Relaxed surfaces of HfNiSi (Pnma)

Miller indices refer to the conventional cell with roughly a = 6.4 Å, b = 3.8 Å, c = 7.2 Å. A slab's termination, or an adsorbate's site, needn't be the most stable one. Unless it was free, the lattice is the bulk crystal's, which may come from another functional.

A (101) slab (8 Hf, 8 Ni and 8 Si atoms), relaxed in RPBE:
24
Lattice="3.8196 0 0 0 9.752 0 0 0 23.1699" pbc="T T F"
Si 2.865 2.272 7.743
Hf 0.955 4.21 7.815
Hf 2.865 9.157 7.893
Ni 0.955 7.299 8.375
Si 2.865 6.062 8.453
Ni 0.955 1.376 8.575
Ni 2.865 3.867 9.638
Si 0.955 9.093 9.823
Ni 2.865 7.844 10.285
Hf 2.865 1.096 10.65
Si 0.955 3.087 10.712
Hf 0.955 5.839 10.656
Hf 2.865 3.913 12.514
Si 2.865 6.665 12.458
Hf 0.955 8.656 12.52
Ni 0.955 1.908 12.885
Si 2.865 0.659 13.347
Ni 0.955 5.885 13.532
Ni 2.865 8.376 14.595
Si 0.955 3.69 14.717
Ni 2.865 2.453 14.795
Hf 0.955 0.595 15.277
Hf 2.865 5.542 15.355
Si 0.955 7.48 15.427

A (101) slab with C added as an adsorbate (1 C, 16 Hf, 16 Ni and 16 Si atoms), relaxed in RPBE with the first 24 atoms held:
49
Lattice="7.6392 0 0 0 9.752 0 0 0 23.1699" pbc="T T F"
Si 2.865 2.272 6.493
Si 6.684 2.272 6.493
Hf 0.955 4.21 6.565
Hf 4.774 4.21 6.565
Hf 2.865 9.157 6.643
Hf 6.684 9.157 6.643
Ni 0.955 7.299 7.125
Ni 4.774 7.299 7.125
Si 2.865 6.062 7.203
Si 6.684 6.062 7.203
Ni 0.955 1.376 7.325
Ni 4.774 1.376 7.325
Ni 2.865 3.867 8.388
Ni 6.684 3.867 8.388
Si 0.955 9.093 8.573
Si 4.774 9.093 8.573
Ni 2.865 7.844 9.035
Ni 6.684 7.844 9.035
Hf 2.865 1.096 9.4
Hf 6.684 1.096 9.4
Hf 0.955 5.839 9.406
Hf 4.774 5.839 9.406
Si 0.955 3.087 9.462
Si 4.774 3.087 9.462
Hf 6.684 3.95 11.229
Si 2.865 6.641 11.184
Si 6.684 6.718 11.189
Hf 2.865 3.913 11.261
Hf 1.025 8.678 11.304
Hf 4.704 8.678 11.304
Ni 0.953 1.918 11.659
Ni 4.777 1.918 11.659
Si 6.684 0.672 12.056
Si 2.865 0.736 12.219
Ni 0.944 5.89 12.226
Ni 4.786 5.89 12.226
Ni 6.684 8.351 13.261
Si 0.941 3.771 13.444
Si 4.788 3.771 13.444
Ni 6.684 2.566 13.491
Ni 2.865 2.624 13.614
Ni 2.865 8.68 13.783
Hf 2.865 5.641 14.047
Hf 6.684 5.593 14.068
Si 0.974 7.521 14.085
Si 4.755 7.521 14.085
Hf 0.768 0.642 14.152
Hf 4.962 0.642 14.152
C 2.865 0.824 14.414

A (101) slab with C added as an adsorbate (1 C, 16 Hf, 16 Ni and 16 Si atoms), relaxed in RPBE with the first 24 atoms held:
49
Lattice="7.6392 0 0 0 9.752 0 0 0 23.1699" pbc="T T F"
Si 2.865 2.272 6.493
Si 6.684 2.272 6.493
Hf 0.955 4.21 6.565
Hf 4.774 4.21 6.565
Hf 2.865 9.157 6.643
Hf 6.684 9.157 6.643
Ni 0.955 7.299 7.125
Ni 4.774 7.299 7.125
Si 2.865 6.062 7.203
Si 6.684 6.062 7.203
Ni 0.955 1.376 7.325
Ni 4.774 1.376 7.325
Ni 2.865 3.867 8.388
Ni 6.684 3.867 8.388
Si 0.955 9.093 8.573
Si 4.774 9.093 8.573
Ni 2.865 7.844 9.035
Ni 6.684 7.844 9.035
Hf 2.865 1.096 9.4
Hf 6.684 1.096 9.4
Hf 0.955 5.839 9.406
Hf 4.774 5.839 9.406
Si 0.955 3.087 9.462
Si 4.774 3.087 9.462
Si 2.842 6.669 11.2
Si 6.707 6.669 11.201
Hf 0.955 8.666 11.217
Hf 4.774 8.655 11.241
Hf 2.863 3.923 11.29
Hf 6.686 3.923 11.29
Ni 0.955 1.879 11.596
Ni 4.774 1.89 11.651
Si 2.852 0.603 12.11
Si 6.697 0.603 12.11
Ni 4.775 5.997 12.24
Ni 0.955 5.899 12.335
Ni 2.848 8.227 13.268
Ni 6.7 8.227 13.268
Ni 2.801 2.417 13.53
Ni 6.748 2.416 13.53
Si 4.774 3.554 13.466
Si 0.955 3.762 13.542
Hf 0.955 0.522 14.046
Hf 4.774 0.606 14.045
Hf 3.092 5.497 14.168
Hf 6.457 5.497 14.168
Si 0.955 7.402 14.202
Si 4.774 7.62 14.359
C 0.955 5.499 14.501

A (101) slab (16 Hf, 16 Ni and 16 Si atoms), relaxed in RPBE with the first 24 atoms held:
48
Lattice="7.6392 0 0 0 9.752 0 0 0 23.1699" pbc="T T F"
Si 2.865 2.272 6.493
Si 6.684 2.272 6.493
Hf 0.955 4.21 6.565
Hf 4.774 4.21 6.565
Hf 2.865 9.157 6.643
Hf 6.684 9.157 6.643
Ni 0.955 7.299 7.125
Ni 4.774 7.299 7.125
Si 2.865 6.062 7.203
Si 6.684 6.062 7.203
Ni 0.955 1.376 7.325
Ni 4.774 1.376 7.325
Ni 2.865 3.867 8.388
Ni 6.684 3.867 8.388
Si 0.955 9.093 8.573
Si 4.774 9.093 8.573
Ni 2.865 7.844 9.035
Ni 6.684 7.844 9.035
Hf 2.865 1.096 9.4
Hf 6.684 1.096 9.4
Hf 0.955 5.839 9.406
Hf 4.774 5.839 9.406
Si 0.955 3.087 9.462
Si 4.774 3.087 9.462
Si 2.865 6.666 11.204
Si 6.684 6.666 11.208
Hf 2.865 3.916 11.26
Hf 6.684 3.916 11.259
Hf 0.956 8.66 11.274
Hf 4.774 8.66 11.274
Ni 0.956 1.91 11.634
Ni 4.773 1.91 11.634
Si 2.865 0.663 12.1
Si 6.684 0.665 12.096
Ni 0.957 5.892 12.285
Ni 4.773 5.892 12.285
Ni 2.865 8.387 13.356
Ni 6.684 8.388 13.351
Ni 2.865 2.462 13.543
Ni 6.684 2.463 13.542
Si 0.955 3.696 13.466
Si 4.774 3.696 13.466
Hf 0.952 0.606 14.028
Hf 4.778 0.606 14.028
Hf 2.865 5.55 14.102
Hf 6.684 5.551 14.099
Si 0.954 7.489 14.184
Si 4.776 7.489 14.184
